Relaxed point defects in MgCdSi2As4 (I-4)

Each is one defect in a periodic cell, named by the atoms that it adds and removes. Nearby atoms may have rearranged, and its site needn't be the most stable one. Unless it was free, the lattice is the bulk crystal's, which may come from another functional.

One Cd vacancy (As32Cd7Mg8Si16, net moment 1.8 μB), relaxed in r2SCAN:
63
Lattice="-11.8262 0 0 0 -11.8262 0 17.7393 17.7393 10.823" pbc="T T T"
Si -8.915 -8.889 0.064
Si -2.911 -8.851 0.064
Mg -0.066 -6.023 0.126
Mg 0.066 0.11 0.126
As -7.598 -7.359 1.303
As -4.195 -4.463 1.325
As 1.693 -4.454 1.294
As -7.631 -1.45 1.325
As -1.693 -1.459 1.294
As -4.228 1.446 1.303
As -1.616 -7.572 1.599
As 1.616 1.659 1.599
Si -2.934 -5.948 2.678
Si 2.961 -5.9 2.653
Cd -5.913 -2.957 2.701
Cd 0 -2.957 2.696
Si -2.961 -0.013 2.653
Si 2.934 0.035 2.678
Cd -5.913 2.957 2.7
As -1.477 1.265 3.978
As 1.477 4.648 3.978
As -1.51 -4.656 4.066
As 4.382 -4.661 4.094
As -4.382 -1.252 4.094
As 1.51 -1.257 4.066
As 4.435 1.229 4.068
As -4.435 4.684 4.068
Mg 2.922 2.92 5.328
Mg -2.922 2.993 5.328
Si -0.005 -0.001 5.365
Si 5.938 0.01 5.413
Si 0.005 5.914 5.365
Si 5.888 5.903 5.413
Mg 8.878 8.85 5.433
Mg 2.948 8.889 5.433
As 1.245 1.49 6.717
As 7.205 1.526 6.726
As 4.621 4.387 6.726
As 10.581 4.423 6.717
As 1.252 7.402 6.748
As 7.143 7.405 6.744
As 4.683 10.334 6.744
As 10.575 10.337 6.748
Si 5.913 2.957 8.125
Si 11.826 2.957 8.089
Cd 2.972 5.92 8.133
Cd 8.868 5.906 8.102
Si 5.913 8.87 8.139
Si 11.826 8.87 8.138
Cd 2.959 11.833 8.102
Cd 8.855 11.819 8.133
As 13.29 4.193 9.473
As 7.345 4.253 9.516
As 4.465 7.613 9.519
As 10.33 7.627 9.503
As 7.361 10.126 9.519
As 13.322 10.113 9.503
As 4.482 13.486 9.516
As 10.362 13.546 9.473
Mg 11.812 5.902 10.788
Mg 11.84 11.838 10.788
Si 8.859 14.796 10.802
Si 14.793 14.769 10.802

Li in place of one Cd atom (As24Cd5LiMg6Si12, atomic moments summing to 0.5 μB), relaxed in r2SCAN:
48
Lattice="-8.8696 2.9565 -5.4115 -2.9565 8.8696 5.4115 2.9565 8.8696 -5.4115" pbc="T T T"
Mg -5.886 11.87 -10.71
Cd -5.915 8.857 -8.123
As -7.347 13.108 -6.855
As -4.399 10.564 -6.758
As -7.395 7.15 -6.721
Si -5.915 11.84 -5.469
Mg -8.828 14.745 -5.479
Si -5.9 5.886 -5.391
Mg -8.867 8.824 -5.364
Mg -2.95 8.87 -5.428
Si 0.019 11.835 -5.359
As -4.64 7.423 -4.088
As 1.241 7.402 -4.072
As -7.157 10.343 -4.116
As -1.254 10.303 -4.075
As -4.665 13.327 -4.103
As -7.169 16.239 -4.112
As -7.151 4.495 -3.962
Si -5.898 2.948 -2.724
Li -8.866 5.895 -2.736
Cd -2.977 5.899 -2.696
Si -5.917 8.868 -2.72
Si 0.007 8.85 -2.679
Cd -8.865 11.826 -2.721
Cd -2.944 11.837 -2.733
Si -5.924 14.783 -2.732
Si -0.019 14.805 -2.675
Cd -2.943 17.747 -2.679
As -7.47 7.62 -1.454
As -1.425 1.713 -1.291
As -4.454 4.192 -1.301
As -1.46 7.589 -1.308
As -4.445 10.12 -1.345
As -10.383 10.17 -1.298
As -7.361 13.528 -1.334
As -1.469 13.529 -1.315
As -4.458 16.023 -1.335
Mg -5.971 5.936 -0.079
Si -8.862 8.881 -0.02
Si -2.95 8.868 -0.001
Mg -5.9 11.825 -0.013
Si -2.968 14.778 0.007
As -4.228 7.361 1.299
As -7.593 10.365 1.323
As -1.689 10.376 1.314
As -4.213 13.276 1.341
As -1.697 4.447 1.435
Si -2.941 11.825 2.703

Li in place of one Cd atom (As48Cd11LiMg12Si24, charge -1), relaxed in r2SCAN:
96
Lattice="-8.8696 -8.8696 -5.4115 -8.8696 8.8696 5.4115 -5.9131 5.9131 -10.823" pbc="T T T"
Mg -14.758 -2.906 -16.15
As -13.105 -1.42 -14.796
Li -14.787 0.003 -13.532
As -13.362 1.684 -12.258
As -13.269 -4.209 -12.139
As -19.19 1.718 -12.147
Mg -17.692 -0.033 -10.898
Mg -11.883 0.033 -10.895
Si -14.764 2.947 -10.861
Mg -11.824 -5.913 -10.815
Si -20.695 2.964 -10.828
Si -8.876 2.956 -10.811
Mg -17.746 5.913 -10.818
Mg -11.826 5.909 -10.817
As -10.119 -4.456 -9.481
As -13.536 -1.459 -9.511
As -10.142 1.436 -9.51
As -16.036 1.458 -9.519
As -19.452 4.455 -9.487
As -13.543 4.454 -9.501
As -7.637 4.462 -9.486
As -16.038 7.38 -9.489
As -10.126 7.364 -9.497
Cd -11.836 -2.944 -8.117
Si -14.785 0.004 -8.138
Si -8.886 -0.007 -8.111
Cd -17.733 2.949 -8.135
Cd -11.828 2.959 -8.129
Cd -5.915 2.974 -8.114
Si -20.71 5.927 -8.131
Si -14.784 5.914 -8.12
Si -8.864 5.931 -8.092
Cd -17.759 8.874 -8.109
Cd -11.814 8.875 -8.112
As -13.332 1.254 -6.753
As -7.336 7.191 -6.847
As -10.329 -7.16 -6.71
As -10.32 -1.268 -6.713
As -16.237 -1.245 -6.744
As -7.418 1.252 -6.749
As -16.239 4.66 -6.74
As -10.33 4.656 -6.74
As -19.249 7.157 -6.734
As -13.329 7.165 -6.741
As -16.242 10.577 -6.731
Si -11.821 -5.884 -5.376
Mg -14.783 -2.952 -5.413
Si -17.738 0.006 -5.411
Si -11.839 -0.002 -5.415
Si -5.916 0.003 -5.412
Mg -14.782 2.956 -5.408
Mg -8.872 2.956 -5.406
Si -17.744 5.911 -5.411
Si -11.826 5.91 -5.413
Si -5.938 5.927 -5.445
Mg -14.786 8.867 -5.404
Mg -8.909 -3.004 -5.329
As -13.089 -1.49 -4.076
As -7.157 -1.502 -4.086
As -16.496 1.509 -4.072
As -10.588 1.501 -4.082
As -4.665 1.502 -4.076
As -13.08 4.42 -4.073
As -7.161 4.418 -4.09
As -16.496 7.409 -4.074
As -10.566 7.426 -4.107
As -13.077 10.334 -4.084
As -10.559 -4.489 -3.971
Si -11.819 -2.96 -2.723
Si -5.925 -2.963 -2.683
Cd -14.791 0.006 -2.69
Cd -8.871 -0.007 -2.706
Cd -2.954 0.013 -2.68
Si -17.743 2.961 -2.677
Si -11.832 2.957 -2.695
Si -5.915 2.966 -2.701
Cd -14.797 5.908 -2.683
Cd -8.869 5.92 -2.72
Si -11.819 8.875 -2.716
As -10.383 -1.698 -1.326
As -4.455 -1.707 -1.325
As -13.288 1.712 -1.313
As -7.37 1.709 -1.324
As -16.288 4.212 -1.301
As -10.369 4.218 -1.332
As -4.456 4.21 -1.326
As -13.275 7.625 -1.332
As -10.369 10.125 -1.332
Si -14.8 2.937 0.038
Si -8.87 2.966 0.004
Mg -11.827 5.918 0.009
As -13.536 4.471 1.327
As -7.623 4.468 1.342
As -10.121 7.381 1.335
Si -8.873 5.928 2.724
As -7.433 7.188 4.111

Tl in place of one Cd atom (As24Cd5Mg6Si12Tl, charge +1), loosely relaxed in r2SCAN:
48
Lattice="-8.8696 2.9565 -5.4115 -2.9565 8.8696 5.4115 2.9565 8.8696 -5.4115" pbc="T T T"
Cd -5.904 8.863 -8.128
Si -2.946 11.802 -8.114
As -7.404 7.154 -6.755
As -4.413 10.569 -6.745
As -7.435 13.061 -6.714
Mg -8.832 8.886 -5.457
Si -5.901 5.923 -5.436
Mg -2.954 8.856 -5.425
Si -5.892 11.813 -5.405
Mg -2.919 14.742 -5.388
Si -5.926 17.728 -5.402
As -7.151 4.369 -4.133
As -4.655 7.398 -4.085
As 1.266 7.397 -4.095
As -7.164 10.323 -4.085
As -1.252 10.32 -4.097
As -4.657 13.321 -4.082
As -7.163 16.221 -4.085
Tl -8.858 5.909 -2.72
Cd -2.931 5.906 -2.731
Si -5.898 8.868 -2.734
Si 0.001 8.854 -2.749
Cd -8.858 11.832 -2.708
Cd -2.959 11.814 -2.713
Si -5.91 14.773 -2.709
Si 0.004 14.775 -2.706
As -1.443 1.688 -1.349
As -4.436 4.2 -1.346
As -7.326 7.616 -1.297
As -1.443 7.619 -1.346
As -10.343 10.101 -1.345
As -4.456 10.108 -1.325
As -7.36 13.52 -1.325
As -1.452 13.519 -1.344
As -4.448 16.025 -1.335
Si -2.955 2.918 -0.034
Si -2.944 8.861 -0.015
Mg -5.907 11.817 0.003
Mg -0.021 11.842 0.016
Si -2.949 14.773 -0.018
Mg -0.018 17.699 -0.047
As -1.704 4.471 1.274
As -4.186 7.359 1.322
As -7.615 10.359 1.323
As -1.696 10.353 1.325
As -4.193 13.27 1.31
Cd -5.909 8.854 2.695
Si -2.95 11.814 2.684

Tl in place of one Cd atom (As24Cd5Mg6Si12Tl, charge -1), loosely relaxed in r2SCAN:
48
Lattice="-8.8696 2.9565 -5.4115 -2.9565 8.8696 5.4115 2.9565 8.8696 -5.4115" pbc="T T T"
Mg -5.898 11.85 -10.726
Cd -5.921 8.873 -8.122
Si -2.87 11.706 -8.117
As -7.452 7.222 -6.705
As -4.428 10.564 -6.724
As -7.413 13.084 -6.742
Si -5.861 5.963 -5.481
Mg -2.987 8.87 -5.374
Si -5.929 11.843 -5.42
Si -0.038 11.86 -5.348
As -6.426 3.803 -4.736
As -4.611 13.355 -4.151
As -7.156 10.348 -4.076
As -7.167 16.265 -4.128
As -4.666 7.413 -4.034
As 1.214 7.422 -4.05
As -1.284 10.32 -4.04
Tl -8.6 5.564 -3.258
Si -5.848 14.84 -2.809
Cd -2.96 5.904 -2.676
Si -5.931 8.883 -2.681
Cd -8.867 11.861 -2.7
Cd -2.989 11.853 -2.687
Si -0.055 14.807 -2.709
Si -0.033 8.866 -2.647
Cd -2.867 17.678 -2.553
As -7.437 7.592 -1.441
As -7.297 13.628 -1.44
As -4.469 4.182 -1.33
As -1.504 7.627 -1.273
As -10.404 10.151 -1.336
As -4.506 10.172 -1.29
As -1.494 13.56 -1.301
As -4.47 16.034 -1.279
As -1.44 1.739 -1.222
Mg -5.922 5.98 -0.091
Si -8.856 8.864 -0.044
Si -3.002 8.917 0.029
Mg 0.002 11.839 -0.031
Mg -6.086 11.853 0.03
Si -2.998 14.769 0.043
Mg -0.067 5.927 0.099
As -4.25 7.392 1.335
As -1.715 10.409 1.346
As -4.265 13.249 1.345
As -1.784 4.477 1.416
As -7.516 10.175 1.404
Si -2.982 11.842 2.741

Tl in place of one Cd atom (As24Cd5Mg6Si12Tl, charge -3), loosely relaxed in r2SCAN:
48
Lattice="-8.8696 2.9565 -5.4115 -2.9565 8.8696 5.4115 2.9565 8.8696 -5.4115" pbc="T T T"
Si -3.098 11.688 -8.187
Cd -5.972 8.808 -8.144
As -7.254 13.093 -6.755
As -7.354 7.066 -6.676
As -4.468 10.444 -6.702
Mg -8.701 8.947 -5.544
Si -5.894 11.789 -5.383
Mg -8.828 20.655 -5.37
Si -5.89 5.825 -5.309
Mg -2.914 8.921 -5.276
As 1.193 7.411 -4.062
As -1.147 10.469 -4.079
As -4.631 13.327 -4.054
As -7.178 16.204 -4.101
As -7.25 4.439 -3.952
As -4.622 7.383 -3.998
As -7.135 10.319 -4.006
Tl -9.497 6.417 -3.152
Si 0.071 8.994 -2.698
Cd -8.888 11.829 -2.656
Si -5.93 14.77 -2.682
Cd -2.955 17.648 -2.73
Si -5.908 8.832 -2.633
Cd -2.894 11.904 -2.618
Cd -2.984 5.875 -2.474
As -1.418 1.601 -1.367
As -4.64 4.041 -1.425
As -7.379 7.537 -1.35
As -1.402 7.758 -1.377
As -10.353 10.094 -1.324
As -4.429 10.144 -1.301
As -7.334 13.484 -1.263
As -1.468 13.652 -1.255
As -4.526 16.052 -1.251
Si -2.911 2.993 -0.196
Mg 0.03 11.842 -0.159
Mg -5.837 5.896 -0.015
Si -8.838 8.827 -0.03
Si -2.947 8.873 0.038
Mg -5.898 11.783 0.106
Si -3.081 14.74 0.081
As -2.186 5.151 0.246
As -1.643 10.401 1.309
As -4.151 7.338 1.389
As -7.635 10.282 1.355
As -4.27 13.285 1.508
Si -2.768 5.662 2.628
Si -2.93 11.781 2.733

Tl in place of one Cd atom (As24Cd5Mg6Si12Tl, charge -2, atomic moments summing to 0.3 μB), relaxed in r2SCAN:
48
Lattice="-8.8696 2.9565 -5.4115 -2.9565 8.8696 5.4115 2.9565 8.8696 -5.4115" pbc="T T T"
Mg -5.863 11.859 -10.695
Cd -5.914 8.889 -8.158
Si -2.958 11.866 -8.067
As -7.462 7.247 -6.753
As -7.441 13.065 -6.751
As -4.451 10.573 -6.726
Si -5.887 5.971 -5.531
Mg -2.994 8.871 -5.402
Si -5.965 11.828 -5.419
Si 0.053 11.837 -5.315
As -6.358 3.787 -4.83
As -4.632 13.353 -4.176
As -7.154 16.284 -4.152
As -4.688 7.415 -4.056
As 1.202 7.428 -4.077
As -7.191 10.343 -4.059
As -1.27 10.303 -4.054
Tl -8.387 5.439 -3.089
Si -5.837 14.857 -2.839
Cd -3.02 5.884 -2.673
Si -0.052 8.84 -2.65
Si -5.938 8.891 -2.682
Cd -8.911 11.874 -2.7
Cd -2.988 11.851 -2.726
Si -0.034 14.785 -2.726
Cd -2.84 17.696 -2.573
As -7.298 13.643 -1.489
As -7.43 7.643 -1.39
As -1.523 7.593 -1.275
As -10.427 10.156 -1.325
As -4.511 10.191 -1.299
As -1.506 13.559 -1.321
As -4.458 16.048 -1.309
As -1.382 1.703 -1.21
As -4.447 4.169 -1.238
Mg -5.943 5.964 -0.126
Mg 0.008 11.854 -0.053
Si -8.834 8.933 -0.016
Si -3.015 8.909 0.011
Mg -6.146 11.853 0.037
Si -3.015 14.766 0.026
Mg -0.091 5.88 0.128
As -4.249 7.37 1.317
As -1.725 10.42 1.311
As -4.292 13.25 1.338
As -1.682 4.375 1.548
As -7.567 10.24 1.508
Si -2.991 11.839 2.723

Tl in place of one Cd atom (As24Cd5Mg6Si12Tl, atomic moments summing to 0.5 μB), relaxed in r2SCAN:
48
Lattice="-8.8696 2.9565 -5.4115 -2.9565 8.8696 5.4115 2.9565 8.8696 -5.4115" pbc="T T T"
Cd -5.906 8.842 -8.126
As -4.411 10.563 -6.767
As -7.403 7.136 -6.74
As -7.474 13.013 -6.67
Si -5.873 5.894 -5.443
Mg -8.832 8.888 -5.448
Mg -2.957 8.871 -5.418
Si -5.902 11.803 -5.418
As -7.073 4.305 -4.19
As -4.647 7.396 -4.09
As 1.251 7.396 -4.074
As -7.142 10.308 -4.084
As -1.244 10.322 -4.086
As -4.644 13.316 -4.108
As -7.148 16.229 -4.105
Tl -8.91 5.883 -2.839
Si -5.89 2.916 -2.742
Cd -2.96 5.885 -2.724
Si -0.02 8.84 -2.707
Si -5.892 8.857 -2.712
Cd -8.856 11.827 -2.734
Cd -2.937 11.837 -2.716
Si -5.889 14.774 -2.737
Cd -2.972 17.744 -2.699
As -4.472 4.186 -1.358
As -10.355 10.117 -1.356
As -4.43 10.124 -1.351
As -7.342 13.525 -1.363
As -1.458 1.707 -1.317
As -7.327 7.624 -1.314
As -1.479 7.592 -1.342
As -1.451 13.545 -1.338
As -4.456 16.027 -1.324
Si -2.98 2.958 -0.026
Mg -5.893 5.899 -0.008
Si -8.857 8.86 -0.022
Si -2.96 8.868 -0.01
Mg -5.909 11.809 -0.021
Mg -0.012 11.842 0.003
Si -2.96 14.775 -0.005
Mg -0.018 17.704 -0.03
As -1.802 4.58 1.22
As -4.243 7.406 1.33
As -7.595 10.34 1.314
As -1.702 10.365 1.321
As -4.207 13.262 1.316
Si -2.991 5.956 2.682
Si -2.962 11.808 2.695

Cu in place of one Mg atom (As24Cd6CuMg5Si12, charge -1), relaxed in r2SCAN:
48
Lattice="-8.8696 2.9565 -5.4115 -2.9565 8.8696 5.4115 2.9565 8.8696 -5.4115" pbc="T T T"
Cd -5.949 8.9 -8.148
As -7.411 7.152 -6.755
As -4.415 10.559 -6.731
As -7.409 13.082 -6.742
Si -5.961 5.864 -5.41
Mg -2.968 8.845 -5.401
Si -5.918 11.823 -5.42
Mg -8.863 14.793 -5.419
As -7.278 4.301 -4.182
As 1.364 7.51 -4.184
As -4.695 7.376 -4.077
As -7.177 10.329 -4.08
As -1.246 10.313 -4.087
As -4.66 13.328 -4.089
As -7.167 16.252 -4.08
Cd -8.849 5.886 -2.758
Si -5.952 2.957 -2.739
Cd -2.957 5.903 -2.705
Si -5.928 8.864 -2.714
Si 0.039 8.851 -2.745
Cd -8.909 11.804 -2.674
Cd -2.941 11.833 -2.716
Si -5.914 14.787 -2.711
As -4.451 4.178 -1.341
As -7.405 7.634 -1.338
As -1.437 7.612 -1.349
As -4.451 10.118 -1.337
As -7.373 13.525 -1.331
As -1.449 13.544 -1.337
As -4.442 16.033 -1.325
As -1.354 1.601 -1.233
As -10.472 10.228 -1.232
Si -2.926 2.917 -0.022
Mg -5.911 5.916 -0.027
Mg 0 5.896 -0.005
Si -8.909 8.913 -0.015
Si -2.942 8.867 -0.015
Mg -5.904 11.836 0.007
Si -2.913 14.815 0.012
As -1.712 4.46 1.333
As -4.211 7.374 1.309
As -7.615 10.368 1.338
As -1.692 10.372 1.316
As -4.182 13.29 1.335
Si -2.944 5.948 2.713
Cd -5.877 8.902 2.734
Si -2.971 11.786 2.72
Cu -2.955 8.866 5.406

Cu in place of one Mg atom (As24Cd6CuMg5Si12, charge +1), relaxed in r2SCAN:
48
Lattice="-8.8696 2.9565 -5.4115 -2.9565 8.8696 5.4115 2.9565 8.8696 -5.4115" pbc="T T T"
Cd -5.909 8.908 -8.155
Si -2.995 11.801 -8.165
As -7.401 7.195 -6.766
As -7.427 13.087 -6.763
As -4.435 10.575 -6.745
Si -5.923 5.908 -5.45
Mg -2.985 8.839 -5.431
Si -5.942 11.836 -5.426
Si -0.029 11.833 -5.403
Mg -8.855 14.795 -5.416
Si -5.918 17.753 -5.38
As -7.27 4.346 -4.244
As 1.346 7.488 -4.214
As -4.692 7.384 -4.069
As -7.191 10.332 -4.075
As -1.29 10.325 -4.109
As -4.666 13.319 -4.101
As -7.165 16.243 -4.065
Si 0.022 8.893 -2.784
Cd -8.867 5.885 -2.738
Cd -2.948 5.923 -2.723
Si -5.929 8.877 -2.719
Cd -8.898 11.824 -2.687
Cd -2.979 11.821 -2.72
Si -5.907 14.766 -2.716
Si -0.007 14.816 -2.661
Cd -2.92 17.714 -2.682
As -4.46 4.207 -1.385
As -1.424 7.619 -1.381
As -7.402 7.633 -1.349
As -4.456 10.11 -1.328
As -7.365 13.522 -1.333
As -1.457 13.51 -1.342
As -4.447 16.014 -1.323
As -1.389 1.626 -1.2
As -10.429 10.213 -1.193
Mg -5.915 5.912 -0.01
Mg -0.009 5.917 -0.01
Si -2.922 8.874 -0.03
Mg -5.885 11.838 -0.002
Si -2.922 14.765 -0.005
Cu -0.014 17.735 -0.015
As -1.71 4.474 1.341
As -4.178 7.376 1.309
As -7.585 10.373 1.347
As -1.682 10.37 1.324
As -4.191 13.276 1.358
Si -2.927 11.788 2.735

Cu in place of one Mg atom (As24Cd6CuMg5Si12, charge +3), relaxed in r2SCAN:
48
Lattice="-8.8696 2.9565 -5.4115 -2.9565 8.8696 5.4115 2.9565 8.8696 -5.4115" pbc="T T T"
Cd -5.903 8.883 -8.14
Si -2.98 11.791 -8.09
As -7.395 7.192 -6.76
As -4.463 10.564 -6.73
As -7.382 13.097 -6.729
Si -5.916 5.891 -5.423
Mg -2.994 8.815 -5.41
Cu 2.945 8.864 -5.393
Si -5.93 11.831 -5.355
Si -0.01 11.828 -5.359
Mg -8.841 14.806 -5.39
Mg -2.966 14.766 -5.407
Si -5.916 17.753 -5.317
As -7.267 4.314 -4.249
As 1.365 7.516 -4.22
As -7.182 10.301 -4.059
As -1.258 10.284 -4.118
As -4.645 13.316 -4.069
As -4.703 7.382 -4.049
As -7.147 16.226 -4.035
Cd -8.855 5.878 -2.723
Cd -2.925 5.913 -2.731
Si -5.931 8.868 -2.654
Si 0.039 8.902 -2.695
Cd -8.903 11.81 -2.689
Cd -2.968 11.797 -2.704
Si -5.891 14.753 -2.664
Cd -2.913 17.693 -2.697
Si -0.009 14.81 -2.611
As -4.427 4.216 -1.371
As -1.436 7.611 -1.372
As -7.428 7.629 -1.324
As -4.427 10.098 -1.311
As -7.371 13.5 -1.332
As -1.452 13.489 -1.333
As -4.424 16.026 -1.311
As -1.381 1.601 -1.224
As -10.409 10.223 -1.183
Mg -0.005 5.91 -0.005
Si -2.914 8.865 0.014
Mg -5.866 11.841 -0.005
Si -2.905 14.758 0.024
As -4.161 7.332 1.301
As -1.66 10.369 1.322
As -1.694 4.481 1.354
As -7.576 10.401 1.353
As -4.177 13.27 1.354
Si -2.91 11.774 2.754

Cu in place of one Mg atom (As24Cd6CuMg5Si12, atomic moments summing to 0.6 μB), relaxed in r2SCAN:
48
Lattice="-8.8696 2.9565 -5.4115 -2.9565 8.8696 5.4115 2.9565 8.8696 -5.4115" pbc="T T T"
Si -2.995 11.808 -8.161
Cd -5.926 8.909 -8.15
As -7.405 7.176 -6.759
As -4.424 10.568 -6.733
As -7.415 13.081 -6.748
Si -5.937 5.891 -5.432
Mg -2.975 8.842 -5.41
Si -5.929 11.828 -5.416
Si -0.006 11.815 -5.41
Mg -8.858 14.792 -5.416
Si -5.929 17.759 -5.401
As -7.268 4.327 -4.216
As 1.347 7.495 -4.201
As -4.691 7.38 -4.071
As -7.186 10.329 -4.074
As -1.271 10.321 -4.092
As -4.663 13.328 -4.093
As -7.168 16.248 -4.072
Si 0.031 8.874 -2.762
Cd -8.858 5.88 -2.746
Cd -2.952 5.913 -2.711
Si -5.928 8.868 -2.715
Cd -8.904 11.814 -2.677
Cd -2.965 11.829 -2.715
Si -5.913 14.778 -2.712
As -4.458 4.19 -1.365
As -1.429 7.616 -1.365
As -7.401 7.627 -1.345
As -4.453 10.11 -1.331
As -7.369 13.524 -1.331
As -1.453 13.525 -1.339
As -4.446 16.021 -1.318
As -1.378 1.622 -1.211
As -10.445 10.212 -1.21
Mg -5.911 5.914 -0.018
Mg -0.004 5.907 -0.006
Si -2.93 8.87 -0.021
Mg -5.895 11.835 0
Si -2.922 14.782 0.003
Cu -0.009 17.733 -0.012
As -1.707 4.466 1.34
As -4.194 7.373 1.31
As -7.595 10.365 1.344
As -1.686 10.37 1.322
As -4.19 13.278 1.35
Si -2.954 5.945 2.733
Cd -5.876 8.864 2.735
Si -2.946 11.789 2.729

Cu in place of one Mg atom (As24Cd6CuMg5Si12, charge +2, atomic moments summing to 0.6 μB), relaxed in r2SCAN:
48
Lattice="-8.8696 2.9565 -5.4115 -2.9565 8.8696 5.4115 2.9565 8.8696 -5.4115" pbc="T T T"
Cd -5.913 8.897 -8.157
Si -2.992 11.801 -8.143
As -7.41 7.198 -6.773
As -7.406 13.097 -6.752
As -4.456 10.577 -6.75
Si -5.924 5.905 -5.451
Mg -2.997 8.829 -5.432
Cu 2.937 8.868 -5.418
Si -5.939 11.84 -5.397
Si -0.023 11.834 -5.393
Mg -8.85 14.802 -5.408
Mg -2.968 14.776 -5.425
Si -5.924 17.758 -5.361
As -7.275 4.338 -4.259
As 1.345 7.51 -4.231
As -4.704 7.386 -4.068
As -7.191 10.319 -4.077
As -1.278 10.307 -4.125
As -4.657 13.32 -4.091
As -7.16 16.242 -4.057
Cd -8.862 5.888 -2.738
Cd -2.941 5.922 -2.733
Si -5.934 8.877 -2.695
Si 0.028 8.904 -2.744
Cd -8.903 11.822 -2.695
Cd -2.978 11.814 -2.718
Si -5.903 14.763 -2.705
Si -0.016 14.817 -2.651
As -4.452 4.214 -1.387
As -1.434 7.621 -1.383
As -7.417 7.636 -1.343
As -4.446 10.106 -1.327
As -7.369 13.517 -1.343
As -1.453 13.501 -1.345
As -4.442 16.026 -1.329
As -1.388 1.618 -1.225
As -10.425 10.221 -1.202
Mg -0.015 5.914 -0.013
Si -2.923 8.875 -0.016
Mg -5.879 11.845 -0.015
Si -2.92 14.763 -0.008
As -1.707 4.477 1.343
As -4.177 7.359 1.295
As -7.586 10.391 1.337
As -1.673 10.37 1.317
As -4.19 13.282 1.346
Cd -5.88 8.838 2.709
Si -2.924 11.786 2.727

Na in place of one Cd atom (As24Cd5Mg6NaSi12, charge +1), relaxed in r2SCAN:
48
Lattice="-8.8696 2.9565 -5.4115 -2.9565 8.8696 5.4115 2.9565 8.8696 -5.4115" pbc="T T T"
Mg -5.901 11.854 -10.692
Cd -5.89 8.826 -8.068
As -7.32 13.106 -6.808
As -7.412 7.114 -6.691
As -4.373 10.538 -6.745
Mg -3.165 14.744 -5.621
Mg -8.759 8.99 -5.493
Si -5.876 11.837 -5.455
Si -0.169 11.898 -5.467
Si -5.883 5.846 -5.403
Mg -2.915 8.854 -5.398
Si -5.865 17.672 -5.421
Mg -8.787 14.627 -5.309
As -4.653 7.412 -4.122
As -7.102 10.348 -4.091
As -1.241 10.358 -4.05
As -4.614 13.293 -4.066
As -7.133 16.215 -4.057
As -7.147 4.446 -4.025
As 1.277 7.386 -4.03
Na -9.258 6.078 -3.258
Si -5.953 2.891 -2.807
Cd -2.987 5.906 -2.76
Si -5.921 8.826 -2.719
Si 0.061 8.903 -2.699
Cd -8.826 11.779 -2.703
Cd -2.975 11.792 -2.651
Si -5.88 14.748 -2.721
Si -0.012 14.769 -2.353
Cd -3.148 17.91 -2.427
As -4.555 4.197 -1.459
As -7.531 7.576 -1.548
As -1.43 7.618 -1.428
As -4.46 10.033 -1.294
As -7.339 13.513 -1.347
As -4.405 15.95 -1.292
As -1.442 1.778 -1.204
As -10.332 10.183 -1.194
As -1.456 13.406 -1.153
Si -2.886 8.817 -0.041
Mg -5.887 11.805 -0.035
Si -2.933 14.739 0.098
As -2.212 5.062 0.971
As -3.938 6.904 1.081
As -7.578 10.34 1.281
As -1.732 10.286 1.398
As -4.229 13.239 1.358
Si -2.963 11.81 2.725

Na in place of one Cd atom (As24Cd5Mg6NaSi12, atomic moments summing to 0.5 μB), relaxed in r2SCAN:
48
Lattice="-8.8696 2.9565 -5.4115 -2.9565 8.8696 5.4115 2.9565 8.8696 -5.4115" pbc="T T T"
Mg -5.906 11.821 -10.715
Cd -5.903 8.825 -8.116
As -4.409 10.553 -6.764
As -7.413 13.05 -6.787
As -7.39 7.11 -6.715
Si -5.911 11.837 -5.457
Si -5.873 5.85 -5.409
Mg -8.781 8.896 -5.433
Mg -2.951 8.869 -5.421
Si -0.065 11.817 -5.417
Mg -8.841 14.715 -5.412
As -7.099 4.393 -4.058
As -4.645 7.404 -4.1
As -7.125 10.348 -4.092
As -1.261 10.309 -4.051
As -4.633 13.328 -4.124
As -7.152 16.219 -4.11
As 1.228 7.374 -4.041
Na -9.031 5.963 -2.976
Si -5.904 2.899 -2.759
Cd -2.994 5.878 -2.719
Si -0.021 8.828 -2.661
Si -5.903 8.862 -2.718
Cd -8.86 11.812 -2.711
Cd -2.96 11.842 -2.723
Si -5.893 14.764 -2.742
Si -0.073 14.839 -2.615
Cd -2.973 17.741 -2.637
As -7.442 7.635 -1.459
As -4.504 4.177 -1.352
As -7.335 13.515 -1.358
As -1.441 1.703 -1.26
As -1.501 7.566 -1.319
As -4.431 10.109 -1.349
As -10.378 10.158 -1.289
As -1.467 13.496 -1.279
As -4.455 15.996 -1.309
Mg -5.986 5.944 -0.116
Si -8.844 8.853 -0.025
Si -2.967 8.857 0.014
Mg -5.907 11.793 -0.022
Si -2.973 14.749 0.036
As -1.927 4.714 1.145
As -4.27 7.361 1.314
As -7.579 10.321 1.322
As -1.709 10.348 1.346
As -4.229 13.24 1.349
Si -2.96 11.802 2.721
